Relaxed structures: Fm-3m Ag(111) on I-42d ZnCN2(110)

14 cells of Ag(111) on 3 of ZnCN2(110), with [11-2] along [1-13]; the film is strained by +2.6% and −3.1% in the plane and +0.3% along its normal. The learned potential PET-MAD placed the film on the substrate, for up to three pairs of terminations. DFT then relaxed up to 6 Å on each side of the interface, with the rest of the substrate held and the rest of the film rigid, and the same atoms of each slab alone.

The interface (Ag70C36N72Zn36), relaxed in r2SCAN+rVV10:
214
Lattice="8.1738 6.1467 0 -8.1738 6.1467 0 0 0 43.2" pbc="T T F"
N -1.748 1.429 7.48
N -4.473 7.576 7.48
N 0.976 7.576 7.48
C -0.652 1.826 7.708
C -3.377 7.973 7.708
C 2.072 7.973 7.708
N 0.507 2.255 7.916
N -2.217 8.402 7.916
N 3.232 8.402 7.916
N -6.383 5.273 8.232
N -0.934 5.273 8.232
N 4.515 5.273 8.232
Zn -4.847 4.112 8.296
Zn 0.602 4.112 8.296
Zn -2.123 10.259 8.296
Zn -6.132 7.299 8.355
Zn -0.683 7.299 8.355
Zn 4.766 7.299 8.355
C -2.055 4.938 8.585
C 3.395 4.937 8.585
C 0.67 11.084 8.585
N -3.16 4.678 9.022
N 2.289 4.678 9.022
N -0.436 10.825 9.022
N -5.931 7.565 10.41
N -0.481 7.565 10.41
N 4.968 7.565 10.41
C -4.813 7.284 10.805
C 0.636 7.284 10.805
C 6.085 7.284 10.805
Zn -3.405 4.971 11.005
Zn 2.045 4.971 11.005
Zn -0.68 11.118 11.005
N -0.967 0.795 11.159
N -3.692 6.941 11.159
N 1.757 6.941 11.159
N -5.021 3.847 11.254
N 0.428 3.847 11.254
N -2.296 9.993 11.254
Zn 0.665 1.841 11.498
Zn -2.06 7.987 11.498
Zn 3.389 7.987 11.498
C -0.679 4.223 11.615
C 4.77 4.223 11.615
C 2.046 10.37 11.615
N -1.782 4.548 12.018
N 3.667 4.548 12.018
N 0.943 10.694 12.018
N 0.929 1.614 13.486
N -1.796 7.761 13.486
N 3.654 7.761 13.486
C 2.043 1.948 13.871
C -0.681 8.095 13.871
C 4.768 8.095 13.871
Zn -2.043 4.331 14.003
Zn 3.406 4.331 14.003
Zn 0.681 10.477 14.003
N -2.291 2.333 14.204
N -5.016 8.48 14.204
N 0.433 8.48 14.204
N -3.654 5.407 14.36
N 1.796 5.407 14.36
N -0.929 11.553 14.36
Zn -0.681 1.258 14.562
Zn -3.406 7.404 14.562
Zn 2.043 7.404 14.562
C -4.768 5.022 14.694
C 0.681 5.022 14.694
C 6.13 5.022 14.694
N -5.883 4.688 15.079
N -0.433 4.688 15.079
N 5.016 4.688 15.079
N -0.433 1.459 16.559
N -3.158 7.606 16.559
N 2.291 7.606 16.559
C 0.681 1.125 16.944
C -2.043 7.272 16.944
C 3.406 7.272 16.944
Zn -6.13 4.889 17.076
Zn -0.681 4.889 17.076
Zn 4.768 4.889 17.076
N -6.378 6.887 17.278
N -0.929 6.887 17.278
N 4.52 6.887 17.278
N -2.291 3.813 17.433
N 3.158 3.813 17.433
N 0.433 9.96 17.433
Zn -2.043 1.816 17.635
Zn -4.768 7.963 17.635
Zn 0.681 7.962 17.635
C -3.406 4.198 17.767
C 2.043 4.198 17.767
C -0.681 10.345 17.767
N -4.52 4.532 18.152
N 0.929 4.532 18.152
N -1.796 10.679 18.152
N -1.78 1.629 19.647
N -4.508 7.778 19.642
N 0.946 7.769 19.641
C -0.663 1.947 20.036
C -3.389 8.092 20.027
C 2.061 8.086 20.032
Zn -4.787 4.312 20.127
Zn 0.668 4.318 20.131
Zn -2.057 10.462 20.136
N 0.451 2.324 20.379
N -2.272 8.465 20.365
N 3.175 8.463 20.376
N -6.357 5.426 20.512
N -0.915 5.417 20.509
N 4.538 5.421 20.518
Zn -0.652 7.41 20.75
C -2.044 5.042 20.794
C 3.407 5.052 20.805
Zn -6.098 7.418 20.761
Zn 4.802 7.416 20.768
C 0.689 11.194 20.799
N -3.169 4.718 21.142
N -0.433 10.866 21.15
N 2.279 4.738 21.156
N -0.325 7.57 22.748
N -5.754 7.58 22.76
N 5.127 7.586 22.773
Zn -3.399 4.843 23.125
Zn 2.068 4.887 23.144
C -4.634 7.243 23.125
C 0.801 7.267 23.117
C 6.264 7.278 23.114
Zn -0.669 11.033 23.135
N -0.783 0.755 23.423
N -3.527 6.844 23.479
N 1.918 6.896 23.472
N -2.204 9.878 23.516
N -4.973 3.754 23.558
N 0.55 3.767 23.643
C 4.824 4.134 23.739
C -0.637 4.091 23.785
C 2.048 10.269 23.794
Zn 0.891 1.773 24.01
Zn -1.864 7.925 23.983
Zn 3.577 7.937 23.988
N -1.79 4.335 24.056
N 3.713 4.486 24.067
N 0.925 10.574 24.15
Ag -6.783 5.822 26.232
Ag 2.495 2.256 26.29
Ag -2.131 4.04 26.342
Ag 3.706 4.901 26.344
Ag -3.859 6.275 26.293
Ag -0.937 6.704 26.283
Ag 1.993 7.132 26.27
Ag 4.872 7.533 26.324
Ag 0.193 9.304 26.251
Ag -0.368 1.821 26.391
Ag 0.817 4.489 26.366
Ag 6.632 5.374 26.394
Ag -2.669 8.845 26.406
Ag 3.198 9.729 26.372
Ag 3.868 3.244 28.647
Ag -0.791 5.017 28.647
Ag -5.466 6.751 28.637
Ag 0.392 7.65 28.631
Ag 1.538 10.284 28.612
Ag -0.198 0.173 28.692
Ag -1.961 2.377 28.66
Ag 0.967 2.825 28.694
Ag -3.699 4.586 28.661
Ag 2.13 5.457 28.659
Ag 5.034 5.875 28.675
Ag -2.549 7.193 28.692
Ag 3.283 8.082 28.681
Ag -1.354 9.844 28.685
Ag 1.116 1.153 31.012
Ag -3.555 2.909 31.012
Ag -0.636 3.348 31.012
Ag 2.284 3.787 31.012
Ag 5.203 4.226 31.012
Ag -5.306 5.104 31.012
Ag -2.387 5.543 31.012
Ag 0.532 5.983 31.012
Ag 3.451 6.422 31.012
Ag 6.37 6.861 31.012
Ag -4.139 7.739 31.012
Ag -1.22 8.178 31.012
Ag 1.7 8.617 31.012
Ag -0.052 10.812 31.012
Ag -0.462 1.672 33.358
Ag 2.457 2.111 33.358
Ag -2.214 3.868 33.358
Ag 0.706 4.306 33.358
Ag 3.625 4.746 33.358
Ag 6.544 5.185 33.358
Ag -6.884 5.624 33.358
Ag -3.965 6.063 33.358
Ag -1.046 6.502 33.358
Ag 1.873 6.941 33.358
Ag 4.793 7.38 33.358
Ag -2.797 8.697 33.358
Ag 0.122 9.136 33.358
Ag 3.041 9.575 33.358
Ag -2.044 2.199 35.726
Ag 0.875 2.638 35.726
Ag 3.795 3.077 35.726
Ag -3.796 4.394 35.726
Ag -0.876 4.833 35.726
Ag 2.043 5.272 35.726
Ag 4.962 5.711 35.726
Ag 7.881 6.15 35.726
Ag -5.547 6.589 35.726
Ag -2.628 7.028 35.726
Ag 0.291 7.467 35.726
Ag 3.211 7.906 35.726
Ag -1.46 9.663 35.726
Ag 1.459 10.102 35.726

The strained slab of Fm-3m Ag(111) alone (Ag70), relaxed in r2SCAN+rVV10:
70
Lattice="8.1738 6.1467 0 -8.1738 6.1467 0 0 0 23.04" pbc="T T F"
Ag -0.386 1.849 6.808
Ag 2.534 2.289 6.806
Ag -2.138 4.044 6.808
Ag 0.782 4.483 6.806
Ag 3.702 4.922 6.808
Ag 6.62 5.362 6.807
Ag -6.809 5.8 6.807
Ag -3.888 6.241 6.807
Ag -0.97 6.68 6.809
Ag 1.949 7.116 6.81
Ag 4.866 7.556 6.807
Ag -2.721 8.875 6.806
Ag 0.198 9.313 6.808
Ag 3.117 9.753 6.807
Ag -0.213 0.181 9.172
Ag -1.964 2.376 9.172
Ag 0.956 2.815 9.173
Ag 3.874 3.254 9.172
Ag -3.716 4.572 9.173
Ag -0.797 5.01 9.171
Ag 2.123 5.451 9.174
Ag 5.042 5.889 9.172
Ag -5.468 6.767 9.172
Ag -2.547 7.205 9.173
Ag 0.371 7.646 9.173
Ag 3.291 8.085 9.174
Ag -1.382 9.84 9.173
Ag 1.539 10.281 9.173
Ag 1.126 1.14 11.52
Ag -3.545 2.896 11.52
Ag -0.626 3.335 11.52
Ag 2.293 3.774 11.52
Ag 5.213 4.213 11.52
Ag -5.296 5.091 11.52
Ag -2.377 5.53 11.52
Ag 0.542 5.97 11.52
Ag 3.461 6.409 11.52
Ag 6.38 6.848 11.52
Ag -4.129 7.726 11.52
Ag -1.21 8.165 11.52
Ag 1.71 8.604 11.52
Ag -0.042 10.799 11.52
Ag -0.452 1.659 13.867
Ag 2.467 2.098 13.867
Ag -2.204 3.854 13.867
Ag 0.716 4.293 13.867
Ag 3.635 4.733 13.867
Ag 6.554 5.172 13.867
Ag -6.874 5.611 13.867
Ag -3.955 6.05 13.867
Ag -1.036 6.489 13.867
Ag 1.883 6.928 13.867
Ag 4.803 7.367 13.867
Ag -2.788 8.684 13.867
Ag 0.132 9.123 13.867
Ag 3.051 9.562 13.867
Ag -2.034 2.186 16.234
Ag 0.885 2.625 16.234
Ag 3.804 3.064 16.234
Ag -3.786 4.381 16.234
Ag -0.866 4.82 16.234
Ag 2.053 5.259 16.234
Ag 4.972 5.698 16.234
Ag 7.891 6.137 16.234
Ag -5.537 6.576 16.234
Ag -2.618 7.015 16.234
Ag 0.301 7.454 16.234
Ag 3.221 7.893 16.234
Ag -1.45 9.65 16.234
Ag 1.469 10.089 16.234
